Relaxed point defects in Hf5TaC4 (C2/m)

Each is one defect in a periodic cell, named by the atoms that it adds and removes. Nearby atoms may have rearranged, and its site needn't be the most stable one. Unless it was free, the lattice is the bulk crystal's, which may come from another functional.

One interstitial He atom (C20HeHf25Ta5), relaxed in r2SCAN with the lattice free:
51
Lattice="-7.024 -4.9001 0.0302 1.5506 -6.4685 -6.2985 5.4537 -4.9367 6.4009" pbc="T T T"
He -2.189 -9.659 -5.834
Hf -1.015 -8.077 -5.127
C 1.119 -8.11 -4.669
Hf 3.298 -8.123 -4.075
Hf -3.77 -9.76 -4.015
C -1.454 -9.755 -3.668
C -1.454 -6.483 -3.667
Ta 0.756 -9.752 -3.09
Ta 0.75 -6.475 -3.108
C -4.082 -8.115 -2.555
C 2.944 -6.48 -2.554
C 2.94 -9.754 -2.543
Hf -1.813 -4.842 -2.172
Hf -1.812 -11.371 -2.121
Hf -1.803 -8.113 -2.148
C 0.379 -8.127 -1.553
C 0.379 -4.852 -1.567
C 0.374 -11.386 -1.532
Hf 2.547 -8.107 -1.069
Hf -4.465 -6.455 -1.106
Hf 2.543 -11.393 -1.049
Hf -4.477 -9.732 -1.043
Hf -0.037 -6.517 0.041
Hf -0.031 -3.254 0.031
Hf -0.047 -13.045 0.091
Hf 6.989 -11.389 0.097
Hf -0.04 -9.789 0.067
Hf 4.397 -9.814 1.222
Hf -2.635 -8.203 1.191
Hf 4.385 -6.563 1.188
Hf -2.579 -4.98 1.19
C -0.446 -4.919 1.649
C -0.468 -11.448 1.691
C 6.556 -9.791 1.708
C -0.467 -8.188 1.653
Hf 1.739 -8.19 2.221
Hf 1.738 -4.924 2.238
Hf 1.732 -11.459 2.287
C 3.996 -8.174 2.694
C -3.018 -6.56 2.676
C 3.999 -4.92 2.666
Ta -0.835 -9.823 3.225
Ta -0.823 -6.554 3.205
Ta 6.194 -8.16 3.257
C 1.368 -9.806 3.749
C 1.375 -6.543 3.731
Hf -3.38 -8.175 4.198
Hf 3.641 -6.539 4.201
C -1.186 -11.423 4.827
C -1.2 -8.177 4.771
Hf 0.951 -8.16 5.154
